Relaxed point defects in HgAl4Mg9Se16 (C2)

Each is one defect in a periodic cell, named by the atoms that it adds and removes. Nearby atoms may have rearranged, and its site needn't be the most stable one. Unless it was free, the lattice is the bulk crystal's, which may come from another functional.

Al in place of one Se atom (Al13Hg3Mg27Se47, charge -3), loosely relaxed in r2SCAN:
90
Lattice="6.6328 -8.6489 -0.1343 6.6328 8.6489 -0.1343 -3.0649 0 20.5047" pbc="T T T"
Hg 6.778 2.749 -0.099
Se 8.707 -4.439 0.487
Se 2.087 -1.481 0.522
Hg 6.267 -8.282 0.573
Se 8.922 1.388 0.597
Al 10.508 -2.874 0.935
Al 3.892 -0.034 0.976
Al 4.3 -5.814 1.351
Se 5.811 -1.238 1.833
Se 5.795 4.46 1.802
Al 6.532 -6.463 2.37
Se 9.774 -1.426 2.675
Se 3.251 1.501 2.759
Se 3.083 -4.153 2.854
Al 11.752 0.216 3.131
Al 5.097 2.865 3.432
Al 4.905 -2.762 3.473
Se 6.962 1.558 4.035
Se 6.811 -4.012 4.143
Se 6.787 7.185 4.051
Mg 2.007 0.141 4.548
Mg 8.989 -2.81 4.594
Mg 8.986 2.972 4.627
Se 4.173 -1.37 5.356
Se 10.805 1.326 5.356
Se 4.284 4.186 5.374
Mg 6.238 -5.873 5.774
Mg 6.302 0.011 5.916
Mg 6.28 5.762 5.988
Se 8.285 -1.464 6.712
Se 8.3 4.334 6.731
Se 1.633 1.427 6.785
Mg 3.712 -2.902 7.37
Mg 10.279 -0.041 7.383
Mg 3.674 2.778 7.416
Se 5.672 -4.429 8.002
Se 5.704 1.361 8.076
Se 5.657 7.124 8.119
Mg 7.661 -2.973 8.656
Mg 7.707 2.839 8.689
Mg 1.049 -0.052 8.769
Se 9.688 1.388 9.434
Se 3.08 -1.493 9.453
Se 3.067 4.24 9.462
Mg 5.089 -5.796 10.063
Mg 5.098 -0.065 10.093
Mg 5.072 5.688 10.117
Se 7.105 -1.524 10.746
Se 0.467 1.386 10.847
Se 7.102 4.264 10.761
Mg 9.11 -0.068 11.448
Mg 2.497 -2.926 11.5
Mg 2.482 2.826 11.52
Se 4.491 -4.409 12.142
Se 4.493 1.35 12.14
Se 4.488 7.1 12.166
Mg 6.486 -2.953 12.779
Mg 6.499 2.801 12.772
Mg -0.142 -0.065 12.868
Se 1.89 -1.46 13.51
Se 8.515 1.413 13.45
Se 1.884 4.296 13.538
Mg 3.895 -5.755 14.283
Mg 3.879 0.011 14.272
Mg 3.889 5.757 14.294
Se 5.9 -1.532 14.845
Se 5.908 4.203 14.834
Se -0.725 1.339 14.928
Mg 7.907 0.007 15.535
Mg 1.268 -2.87 15.59
Mg 1.248 2.894 15.618
Se 3.313 -4.217 16.2
Se 3.303 1.536 16.194
Se 3.316 7.284 16.203
Al 5.175 -2.879 16.795
Al 5.184 2.858 16.79
Al -1.444 -0.006 16.909
Se 7.061 -4.254 17.371
Se 7.047 1.477 17.411
Se 0.453 -1.381 17.452
Se 4.422 -7.102 18.345
Se 4.438 4.484 18.348
Se 4.418 -1.263 18.393
Al 6.36 -0.034 19.228
Al -0.371 2.841 19.223
Al -0.271 -2.876 19.266
Se 8.14 -1.572 19.543
Se 1.5 1.369 19.625
Se 1.469 -4.45 19.661
Hg 3.481 -2.952 20.356

Al in place of one Se atom (Al13Hg3Mg27Se47, charge +2, atomic moments summing to 0.5 μB), relaxed in r2SCAN:
90
Lattice="6.6328 -8.6489 -0.1343 6.6328 8.6489 -0.1343 -3.0649 0 20.5047" pbc="T T T"
Se 8.683 -4.315 0.312
Se 1.931 -1.46 0.602
Se 8.738 1.359 0.578
Al 9.958 3.334 0.664
Al 10.57 -2.798 0.995
Al 3.773 -0.068 0.96
Hg 6.118 -7.912 1.198
Se 5.752 -1.229 1.831
Se 5.764 4.467 1.845
Al 7.736 -5.909 1.884
Se 9.658 -1.454 2.75
Se 3.082 -4.265 2.862
Se 3.087 1.474 2.876
Al 5 -2.92 3.337
Al 11.664 -0.267 3.377
Al 5.048 2.929 3.522
Se 6.917 -4.47 3.803
Se 6.819 1.449 3.931
Se 6.936 7.097 4.021
Mg 8.883 2.769 4.611
Mg 8.957 -2.977 4.655
Mg 2.295 -0.168 4.837
Se 10.948 1.256 5.137
Se 4.389 -1.672 5.318
Se 4.302 4.172 5.434
Mg 6.324 -5.927 6.004
Mg 6.328 -0.008 5.983
Mg 6.354 5.703 6.075
Se 8.289 -1.539 6.621
Se 8.346 4.2 6.648
Se 1.72 1.335 6.794
Mg 10.322 -0.126 7.312
Mg 3.712 -3.037 7.479
Mg 3.706 2.754 7.546
Se 5.744 -4.468 8.003
Se 5.718 1.315 8.069
Se 5.7 7.11 8.083
Mg 7.706 -2.953 8.717
Mg 7.709 2.803 8.731
Mg 1.07 -0.078 8.883
Se 9.73 1.35 9.301
Se 3.098 -1.536 9.438
Se 3.088 4.262 9.483
Mg 5.102 -5.851 10.111
Mg 5.095 -0.088 10.134
Mg 5.095 5.708 10.155
Se 7.124 -1.505 10.737
Se 7.114 4.265 10.742
Se 0.49 1.386 10.894
Mg 9.132 -0.039 11.402
Mg 2.49 -2.927 11.533
Mg 2.495 2.845 11.558
Se 4.491 -4.407 12.135
Se 4.492 1.358 12.147
Se 4.496 7.144 12.173
Mg 6.496 -2.959 12.749
Mg 6.488 2.817 12.762
Mg -0.15 -0.039 12.935
Se 8.518 1.437 13.416
Se 1.877 -1.454 13.545
Se 1.892 4.321 13.566
Mg 3.859 -5.717 14.268
Mg 3.857 0.027 14.253
Mg 3.868 5.818 14.282
Se 5.895 -1.522 14.83
Se 5.89 4.238 14.855
Se -0.76 1.395 15.013
Mg 7.916 0.018 15.455
Mg 1.273 -2.859 15.589
Mg 1.273 2.923 15.607
Se 3.302 -4.231 16.288
Se 3.28 1.507 16.256
Se 3.279 7.286 16.279
Al 5.205 -2.913 16.689
Al 5.152 2.855 16.708
Al -1.538 0.061 16.913
Se 7.129 -4.19 17.435
Se 7.076 1.538 17.386
Se 0.398 -1.31 17.465
Se 4.524 -1.228 18.333
Se 4.362 4.491 18.345
Se 4.36 -7.137 18.531
Al 6.421 0.051 19.135
Al -0.38 2.799 19.058
Al -0.464 -2.699 19.178
Se 1.394 -4.33 19.53
Se 1.47 1.332 19.668
Se 8.329 -1.242 19.859
Hg 3.339 -2.617 20.157
Hg 3.486 2.913 20.267

Al in place of one Se atom (Al13Hg3Mg27Se47, charge +4, atomic moments summing to 0.4 μB), relaxed in r2SCAN:
90
Lattice="6.6328 -8.6489 -0.1343 6.6328 8.6489 -0.1343 -3.0649 0 20.5047" pbc="T T T"
Se 8.661 -4.384 0.627
Se 1.858 -1.727 0.617
Se 8.683 1.154 0.64
Al 10.381 -2.757 0.826
Al 10.466 2.8 0.936
Al 3.616 -0.252 1.153
Se 5.714 4.47 1.448
Se 5.755 -7.052 1.854
Se 5.613 -1.374 1.908
Al 4.981 2.249 2.122
Se 9.827 -1.44 2.747
Se 2.853 1.39 2.756
Se 2.961 -4.37 2.924
Al 11.62 0.022 3.333
Al 7.111 4.836 3.352
Al 4.884 -2.911 3.573
Se 6.727 -4.329 3.955
Se 6.525 1.946 3.961
Se 6.926 7.278 4.023
Mg 8.313 -2.483 4.47
Mg 8.912 2.684 4.728
Mg 2.392 0.062 4.854
Se 10.966 1.264 5.279
Se 4.244 -1.572 5.472
Mg 6.137 0.182 5.948
Mg 6.276 -5.713 6.065
Mg 6.752 5.933 6.241
Se 8.154 -1.308 6.65
Se 1.602 1.396 6.846
Se 8.432 4.156 6.765
Mg 10.279 -0.087 7.403
Mg 3.741 -2.984 7.636
Mg 3.471 2.546 8.049
Se 5.675 1.416 8.118
Se 5.643 7.094 8.121
Se 5.733 -4.411 8.152
Mg 7.63 -2.825 8.756
Mg 7.717 2.809 8.86
Mg 0.982 -0.045 8.971
Se 9.739 1.367 9.392
Se 3.046 -1.448 9.514
Se 3.012 4.4 9.597
Mg 5.092 -5.814 10.224
Mg 5.084 -0.051 10.215
Mg 5.114 5.704 10.247
Se 7.101 -1.447 10.819
Se 7.142 4.305 10.806
Se 0.504 1.445 10.957
Mg 9.133 -0.024 11.48
Mg 2.51 -2.884 11.613
Mg 2.473 2.923 11.689
Se 4.491 -4.369 12.22
Se 4.481 1.417 12.205
Se 4.522 7.191 12.204
Mg 6.489 -2.921 12.834
Mg 6.525 2.818 12.785
Mg -0.107 -0.027 12.966
Se 8.519 1.426 13.491
Se 1.908 -1.421 13.618
Se 1.892 4.387 13.68
Mg 3.854 -5.72 14.311
Mg 3.896 0.032 14.308
Mg 3.897 5.864 14.291
Se 5.947 4.312 14.814
Se 5.902 -1.541 14.951
Se -0.725 1.406 15.031
Mg 7.917 0.015 15.522
Mg 1.338 -2.821 15.658
Mg 1.281 2.919 15.665
Se 3.295 1.513 16.315
Se 3.354 7.333 16.319
Se 3.277 -4.297 16.351
Al 5.166 2.895 16.571
Al 5.153 -2.957 16.778
Al -1.403 0.029 16.886
Se 7.016 1.56 17.423
Se 7.077 -4.281 17.512
Se 0.52 -1.274 17.613
Se 4.292 4.654 18.113
Se 4.478 -7.019 18.435
Se 4.315 -1.291 18.367
Al 6.235 -0.021 19.033
Al -0.376 -2.85 19.152
Al -0.316 2.922 19.381
Se 8.062 -1.513 19.455
Se 1.371 -4.456 19.723
Hg 4.334 2.854 19.816
Hg 10.114 0.045 20.106
Se 1.58 1.466 20.247
Hg 3.481 -2.879 20.285

Al in place of one Se atom (Al13Hg3Mg27Se47, charge -2, atomic moments summing to 0.4 μB), loosely relaxed in r2SCAN:
90
Lattice="6.6328 -8.6489 -0.1343 6.6328 8.6489 -0.1343 -3.0649 0 20.5047" pbc="T T T"
Hg 6.745 2.806 -0.11
Hg 6.405 -8.274 0.421
Se 8.711 -4.406 0.505
Se 2.078 -1.487 0.526
Se 8.898 1.433 0.576
Al 10.523 -2.84 0.935
Al 3.87 -0.029 1.017
Al 4.098 -5.578 1.15
Se 5.761 4.45 1.831
Se 5.794 -1.268 1.855
Al 6.144 -6.553 2.242
Se 9.853 -1.381 2.721
Se 3.005 -4.095 2.844
Se 3.16 1.464 2.813
Al 11.845 0.09 3.343
Al 5.032 2.842 3.447
Al 4.936 -2.845 3.462
Se 6.816 -4.233 4.001
Se 6.918 1.534 3.999
Se 6.924 7.151 4.087
Mg 8.939 -2.871 4.543
Mg 8.974 2.916 4.573
Mg 2.24 -0.016 4.705
Se 4.304 -1.49 5.407
Se 10.83 1.308 5.385
Se 4.266 4.186 5.373
Mg 6.236 -5.844 5.913
Mg 6.343 0.026 5.941
Mg 6.296 5.713 6.004
Se 8.28 -1.521 6.667
Se 8.313 4.266 6.7
Se 1.649 1.406 6.789
Mg 3.691 -2.962 7.427
Mg 10.27 -0.105 7.39
Mg 3.673 2.786 7.439
Se 5.682 -4.435 8.053
Se 5.699 1.356 8.073
Se 5.668 7.094 8.107
Mg 7.671 -2.963 8.679
Mg 7.707 2.82 8.702
Mg 1.043 -0.063 8.789
Se 9.687 1.357 9.414
Se 3.073 -1.502 9.453
Se 3.067 4.244 9.471
Mg 5.079 -5.832 10.098
Mg 5.088 -0.067 10.099
Mg 5.077 5.683 10.13
Se 7.102 -1.512 10.746
Se 7.107 4.259 10.757
Se 0.474 1.38 10.853
Mg 2.491 -2.925 11.511
Mg 9.109 -0.066 11.456
Mg 2.48 2.832 11.535
Se 4.488 -4.402 12.14
Se 4.49 1.355 12.142
Se 4.49 7.107 12.168
Mg 6.485 -2.949 12.777
Mg 6.493 2.808 12.773
Mg -0.141 -0.064 12.874
Se 8.517 1.43 13.446
Se 1.892 -1.45 13.514
Se 1.888 4.313 13.544
Mg 3.884 -5.728 14.282
Mg 3.878 0.021 14.273
Mg 3.887 5.777 14.298
Se 5.908 -1.516 14.843
Se 5.91 4.222 14.838
Se -0.724 1.377 14.912
Mg 7.912 0.023 15.52
Mg 1.274 -2.853 15.586
Mg 1.257 2.914 15.619
Se 3.32 -4.194 16.212
Se 3.302 1.541 16.208
Se 3.321 7.309 16.214
Al 5.19 -2.862 16.782
Al 5.181 2.871 16.773
Al -1.448 0.043 16.869
Se 7.083 -4.227 17.383
Se 0.451 -1.322 17.426
Se 7.062 1.507 17.403
Se 4.443 -7.046 18.319
Se 4.419 4.496 18.342
Se 4.441 -1.227 18.382
Al -0.315 -2.799 19.199
Al 6.38 0.004 19.204
Al -0.351 2.878 19.227
Se 1.464 -4.341 19.562
Se 8.156 -1.54 19.555
Se 1.5 1.38 19.676
Hg 3.527 -2.894 20.329

Al in place of one Hg atom (Al13Hg2Mg27Se48, charge +1), relaxed in r2SCAN:
90
Lattice="6.6328 -8.6489 -0.1343 6.6328 8.6489 -0.1343 -3.0649 0 20.5047" pbc="T T T"
Al 6.631 -8.629 -0.133
Hg 6.633 -2.824 -0.136
Hg 6.63 2.851 -0.136
Se 8.763 1.335 0.524
Se 8.761 -4.338 0.556
Se 1.879 -1.417 0.641
Al 10.556 2.898 0.902
Al 10.622 -2.849 0.982
Al 3.821 0.059 1.134
Se 5.889 -7.161 1.673
Se 5.695 -1.276 1.838
Se 5.838 4.461 1.865
Se 9.814 -1.366 2.683
Se 3.171 -4.294 2.789
Se 3.105 1.545 2.868
Al 11.725 -0.047 3.339
Al 5.029 -2.91 3.492
Al 5.044 2.86 3.508
Se 6.912 -4.259 3.931
Se 6.909 1.495 3.961
Se 6.952 7.268 3.976
Mg 8.934 -2.873 4.607
Mg 8.928 2.891 4.596
Mg 2.318 0.025 4.801
Se 10.984 1.365 5.171
Se 4.317 -1.543 5.379
Se 4.318 4.242 5.376
Mg 6.351 -5.707 5.962
Mg 6.335 0.03 5.97
Mg 6.344 5.793 5.979
Se 8.334 -1.447 6.644
Se 8.333 4.303 6.648
Se 1.686 1.448 6.822
Mg 10.358 -0.042 7.295
Mg 3.706 -2.941 7.482
Mg 3.713 2.838 7.483
Se 5.72 -4.382 8.071
Se 5.714 1.378 8.069
Se 5.716 7.153 8.065
Mg 7.716 -2.891 8.691
Mg 7.71 2.864 8.693
Mg 1.069 -0.01 8.856
Se 9.73 1.407 9.312
Se 3.082 -1.472 9.481
Se 3.088 4.298 9.486
Mg 5.101 -5.8 10.118
Mg 5.101 -0.035 10.117
Mg 5.102 5.743 10.117
Se 7.114 4.297 10.747
Se 7.119 -1.472 10.753
Se 0.472 1.408 10.922
Mg 9.133 -0.01 11.378
Mg 2.485 -2.891 11.543
Mg 2.492 2.865 11.541
Se 4.482 -4.383 12.165
Se 4.488 1.378 12.165
Se 4.487 7.153 12.169
Mg 6.495 -2.941 12.752
Mg 6.489 2.838 12.751
Mg -0.155 -0.042 12.939
Se 8.515 1.446 13.413
Se 1.867 -1.448 13.592
Se 1.868 4.303 13.587
Mg 3.85 -5.709 14.273
Mg 3.865 0.031 14.264
Mg 3.856 5.793 14.254
Se 5.881 -1.544 14.857
Se 5.881 4.242 14.858
Se -0.782 1.364 15.062
Mg 7.883 0.023 15.435
Mg 1.264 -2.873 15.629
Mg 1.273 2.891 15.638
Se 3.288 -4.258 16.302
Se 3.292 1.496 16.273
Se 3.25 7.266 16.259
Al 5.171 -2.911 16.745
Al 5.156 2.86 16.727
Al -1.525 -0.046 16.894
Se 7.03 -4.295 17.445
Se 7.092 1.541 17.368
Se 0.382 -1.366 17.554
Se 4.499 -1.274 18.393
Se 4.357 4.46 18.367
Se 4.311 -7.164 18.564
Al 6.376 0.055 19.101
Al -0.425 -2.854 19.25
Al -0.359 2.9 19.333
Se 8.322 -1.418 19.587
Se 1.439 -4.338 19.68
Se 1.432 1.335 19.707

Al in place of one Mg atom (Al25Hg6Mg53Se96, charge +1), relaxed in r2SCAN:
180
Lattice="13.2655 5.7659 -0.2686 0 17.2978 0 -3.0649 -5.7659 20.5047" pbc="T T T"
Hg 6.636 8.648 -0.136
Hg 0.007 11.529 0.001
Se 8.72 12.865 0.55
Se 8.725 18.638 0.548
Se 8.73 7.095 0.55
Se 2.096 4.222 0.688
Se 2.098 9.99 0.692
Se 2.095 15.756 0.686
Al 10.534 8.65 0.965
Al 10.531 14.407 0.954
Al 10.524 20.186 0.984
Al 3.899 5.778 1.105
Al 3.905 11.544 1.098
Al 3.903 17.308 1.099
Se 12.434 7.361 1.735
Se 12.435 13.136 1.724
Se 12.411 18.882 1.773
Se 5.803 4.488 1.862
Se 5.807 10.263 1.863
Se 5.807 16.018 1.858
Se 9.783 4.376 2.737
Se 9.779 10.157 2.696
Se 9.771 15.928 2.693
Se 3.149 1.507 2.839
Se 3.145 7.285 2.838
Se 3.161 13.055 2.835
Al 11.677 11.503 3.328
Al 11.669 17.235 3.348
Al 11.677 5.747 3.355
Al 5.03 2.878 3.479
Al 5.041 8.639 3.475
Al 5.05 14.412 3.482
Se 6.91 7.292 3.978
Se 6.931 13.093 4.032
Se 6.916 18.824 3.975
Se 0.286 4.409 4.119
Se 0.29 10.172 4.13
Se 0.283 15.928 4.135
Mg 8.9 2.927 4.643
Mg 8.936 8.67 4.611
Mg 8.989 14.422 4.596
Mg 2.326 11.562 4.742
Mg 2.315 0.02 4.756
Mg 2.299 5.805 4.757
Se 10.949 7.123 5.239
Se 10.946 12.863 5.249
Se 4.309 4.242 5.382
Se 4.314 10.005 5.38
Se 4.341 15.776 5.391
Se 10.914 18.596 5.351
Mg 6.326 17.368 5.949
Mg 6.315 5.821 5.957
Mg 6.334 11.558 5.966
Mg -0.296 2.916 6.091
Mg -0.323 8.663 6.057
Mg -0.282 14.47 6.125
Se 8.317 4.342 6.677
Se 8.316 10.076 6.669
Se 8.438 15.915 6.697
Se 1.691 1.43 6.803
Se 1.659 7.229 6.819
Se 1.692 12.971 6.797
Mg 10.339 5.747 7.334
Mg 10.343 11.448 7.335
Al 10.342 17.246 7.303
Mg 3.703 2.834 7.462
Mg 3.703 8.605 7.466
Mg 3.717 14.373 7.47
Se 5.711 1.361 8.072
Se 5.7 7.147 8.077
Se 5.731 12.932 8.067
Se -0.93 -1.489 8.207
Se -0.913 4.25 8.208
Se -1.039 10.107 8.163
Mg 7.684 2.867 8.655
Mg 7.697 8.631 8.701
Mg 7.725 14.386 8.733
Mg 1.079 -0.005 8.836
Mg 1.076 5.738 8.833
Mg 1.074 11.555 8.829
Se 9.761 18.626 9.199
Se 9.713 7.181 9.35
Se 9.724 12.926 9.337
Se 3.09 4.283 9.477
Se 3.055 10.071 9.465
Se 3.078 15.815 9.479
Mg 11.702 14.376 10.002
Mg 5.111 5.715 10.116
Mg 5.091 11.507 10.111
Mg 5.082 17.26 10.127
Mg -1.498 14.385 10.23
Mg -1.532 2.848 10.259
Se 7.139 4.256 10.735
Se 7.112 15.827 10.75
Se 7.099 10.061 10.752
Se 0.479 1.404 10.893
Se 0.471 7.2 10.865
Se 0.475 12.929 10.895
Mg 9.126 5.749 11.402
Mg 9.12 11.5 11.415
Mg 9.131 17.245 11.395
Mg 2.49 2.865 11.544
Mg 2.502 8.631 11.538
Mg 2.496 14.399 11.548
Se 11.109 4.231 11.997
Se 11.124 10.031 12.028
Se 11.127 15.799 12.026
Se 4.486 1.377 12.162
Se 4.493 7.134 12.153
Se 4.486 12.91 12.159
Mg 6.49 2.828 12.766
Mg 6.489 8.598 12.769
Mg 6.488 14.359 12.777
Mg -0.151 -0.062 12.896
Mg -0.144 5.73 12.897
Mg -0.13 11.479 12.925
Se 8.526 1.429 13.387
Se 8.512 7.199 13.424
Se 8.513 12.97 13.427
Se 1.871 -1.45 13.564
Se 1.874 4.33 13.557
Se 1.886 10.078 13.565
Mg 10.506 2.912 14.136
Mg 10.502 8.682 14.142
Mg 10.5 14.443 14.151
Mg 3.861 0.033 14.276
Mg 3.87 5.798 14.275
Mg 3.873 11.564 14.278
Se 5.891 4.231 14.852
Se 5.889 10.001 14.857
Se 5.885 15.772 14.852
Se -0.749 1.345 14.983
Se -0.747 7.122 14.995
Se -0.744 12.888 14.994
Mg 7.895 5.787 15.481
Mg 7.894 11.554 15.484
Mg 7.896 17.323 15.465
Mg 1.258 2.906 15.608
Mg 1.264 8.669 15.623
Mg 1.265 14.439 15.623
Se 9.921 4.401 16.108
Se 9.917 10.171 16.119
Se 9.917 15.943 16.113
Se 3.283 1.524 16.249
Se 3.288 7.285 16.252
Se 3.289 13.054 16.25
Al 5.159 2.863 16.75
Al 5.161 8.628 16.75
Al 5.16 14.4 16.751
Al -1.473 -0.019 16.884
Al -1.477 5.749 16.891
Al -1.475 11.518 16.891
Se 7.054 1.505 17.393
Se 7.057 7.277 17.402
Se 7.052 13.045 17.401
Se 0.421 -1.369 17.537
Se 0.418 4.394 17.532
Se 0.415 10.159 17.539
Se 4.399 -1.28 18.374
Se 4.402 4.483 18.375
Se 4.397 10.251 18.367
Se -2.237 -4.163 18.513
Se -2.234 1.603 18.506
Se -2.241 7.374 18.514
Al 6.302 0.004 19.131
Al 6.302 5.771 19.13
Al 6.293 11.543 19.128
Al -0.335 -2.871 19.268
Al -0.335 2.896 19.267
Al -0.334 8.657 19.271
Se 8.108 4.216 19.552
Se 8.108 10 19.565
Se 8.103 15.743 19.57
Se 1.471 1.345 19.694
Se 1.475 7.105 19.683
Se 1.47 12.871 19.686
Hg 3.561 -2.881 20.364
Hg 3.567 8.645 20.357
Hg -3.061 -0.011 20.489
Hg -3.065 11.528 20.502

Mg in place of one Al atom (Al23Hg6Mg55Se96, charge -1), relaxed in r2SCAN:
180
Lattice="13.2655 5.7659 -0.2686 0 17.2978 0 -3.0649 -5.7659 20.5047" pbc="T T T"
Hg 13.221 17.33 -0.167
Hg 6.644 8.658 -0.131
Hg 0 5.768 0.002
Se 8.731 7.122 0.519
Se 8.721 12.887 0.542
Se 8.628 18.476 0.563
Se 2.094 4.232 0.68
Se 2.093 9.995 0.672
Se 2.055 15.798 0.664
Al 10.536 8.664 0.974
Al 10.531 14.44 0.96
Mg 10.517 20.2 0.97
Al 3.915 5.772 1.096
Al 3.893 11.545 1.1
Al 3.88 17.322 1.086
Se 12.428 7.388 1.742
Se 12.427 13.139 1.725
Se 5.81 4.47 1.828
Se 12.551 18.864 1.841
Se 5.802 10.268 1.863
Se 5.786 16.031 1.856
Se 9.783 10.175 2.706
Se 9.823 15.922 2.726
Se 3.162 1.525 2.841
Se 9.731 4.524 2.804
Se 3.163 7.277 2.835
Se 3.157 13.046 2.843
Al 11.633 5.785 3.386
Al 11.678 11.524 3.355
Al 11.748 17.25 3.368
Al 5.066 2.874 3.473
Al 5.049 8.645 3.483
Al 5.042 14.411 3.481
Se 6.921 7.304 3.987
Se 6.919 13.071 3.991
Se 6.946 18.851 4.006
Se 0.292 4.422 4.128
Se 0.264 15.984 4.14
Se 0.324 10.107 4.178
Mg 8.981 2.954 4.625
Mg 8.949 8.682 4.626
Mg 8.949 14.448 4.626
Mg 2.304 0.043 4.753
Mg 2.322 5.797 4.754
Mg 2.305 11.558 4.757
Se 10.965 18.643 5.248
Se 10.965 7.182 5.298
Se 10.945 12.883 5.258
Se 4.33 4.247 5.373
Se 4.322 10.013 5.381
Se 4.317 15.786 5.379
Mg 6.351 5.802 5.955
Mg 6.332 11.581 5.961
Mg 6.341 17.347 5.957
Mg -0.282 2.949 6.117
Mg -0.291 8.651 6.141
Mg -0.307 14.461 6.083
Se 8.33 4.333 6.705
Se 8.314 10.095 6.678
Se 8.327 15.861 6.679
Se 1.703 1.456 6.816
Se 1.714 7.186 6.829
Se 1.689 12.984 6.805
Mg 10.349 5.736 7.34
Mg 10.338 11.481 7.34
Mg 10.352 17.259 7.33
Mg 3.728 2.845 7.463
Mg 3.721 8.608 7.466
Mg 3.709 14.38 7.461
Se 5.72 1.381 8.082
Se 5.72 7.149 8.069
Se 5.709 12.922 8.076
Se -0.919 -1.497 8.211
Se -0.914 4.282 8.233
Se -0.919 10.029 8.225
Mg 7.714 2.868 8.707
Mg 7.709 8.637 8.698
Mg 7.707 14.405 8.697
Mg 1.074 -0.01 8.826
Mg 1.075 11.525 8.824
Mg 1.09 5.75 8.855
Se 9.72 7.185 9.358
Se 9.716 12.942 9.351
Se 9.724 18.706 9.352
Se 3.101 4.287 9.487
Se 3.087 10.066 9.475
Se 3.085 15.828 9.481
Mg 5.109 5.737 10.11
Mg 5.098 11.508 10.117
Mg 5.101 17.266 10.119
Mg -1.53 14.387 10.249
Mg -1.531 2.856 10.261
Mg -1.534 8.616 10.257
Se 7.118 4.296 10.763
Se 7.111 10.065 10.753
Se 7.115 15.825 10.761
Se 0.481 1.409 10.891
Se 0.484 7.183 10.902
Se 0.484 12.946 10.889
Mg 9.13 5.752 11.408
Mg 9.121 11.521 11.411
Mg 9.128 17.284 11.408
Mg 2.497 2.86 11.538
Mg 2.492 8.648 11.538
Mg 2.494 14.404 11.54
Se 11.124 4.265 12.027
Se 11.118 10.036 12.03
Se 11.124 15.797 12.026
Se 4.49 7.16 12.141
Se 4.492 1.378 12.165
Se 4.488 12.916 12.164
Mg 6.492 2.837 12.768
Mg 6.491 8.609 12.763
Mg 6.489 14.373 12.776
Mg -0.142 -0.043 12.905
Mg -0.147 5.726 12.909
Mg -0.143 11.491 12.902
Se 8.512 1.443 13.43
Se 8.512 7.213 13.424
Se 8.505 12.971 13.436
Se 1.87 4.321 13.55
Se 1.882 -1.434 13.562
Se 1.875 10.095 13.567
Mg 10.503 2.92 14.139
Mg 10.495 8.697 14.144
Mg 10.503 14.45 14.133
Mg 3.855 5.81 14.24
Mg 3.874 0.041 14.283
Mg 3.867 11.573 14.279
Se 5.875 4.269 14.827
Se 5.883 10.005 14.848
Se 5.89 15.776 14.862
Se -0.755 1.365 14.985
Se -0.752 7.122 14.997
Se -0.739 12.899 14.985
Mg 7.891 0.036 15.495
Mg 7.889 5.8 15.474
Mg 7.883 11.563 15.498
Mg 1.248 2.92 15.611
Mg 1.248 8.68 15.62
Mg 1.262 14.452 15.617
Se 9.914 4.42 16.103
Se 9.913 10.18 16.118
Se 9.93 15.956 16.086
Se 3.275 1.548 16.239
Se 3.265 7.274 16.218
Se 3.284 13.069 16.245
Al 5.138 2.911 16.727
Al 5.14 8.613 16.726
Al 5.153 14.417 16.77
Al -1.478 -0.005 16.885
Al -1.486 5.763 16.907
Al -1.473 11.532 16.888
Se 7.031 1.579 17.353
Se 7.043 7.282 17.388
Se 7.021 13.031 17.413
Se 0.415 -1.358 17.527
Se 0.412 4.402 17.53
Se 0.41 10.164 17.536
Se 4.364 10.221 18.325
Se 4.39 -1.258 18.374
Se 4.384 4.511 18.369
Se -2.234 -4.146 18.497
Se -2.231 1.614 18.506
Se -2.249 7.358 18.539
Al 6.314 0.05 19.082
Al 6.291 5.787 19.131
Al 6.242 11.516 19.141
Al -0.337 -2.869 19.263
Al -0.327 2.899 19.273
Al -0.36 8.673 19.28
Se 8.095 15.83 19.4
Se 8.094 9.995 19.546
Se 8.096 4.238 19.556
Se 1.483 1.349 19.685
Se 1.455 7.123 19.692
Se 1.463 12.893 19.688
Hg 10.094 0.006 20.202
Hg 3.555 8.669 20.363
Hg 3.658 14.348 20.364
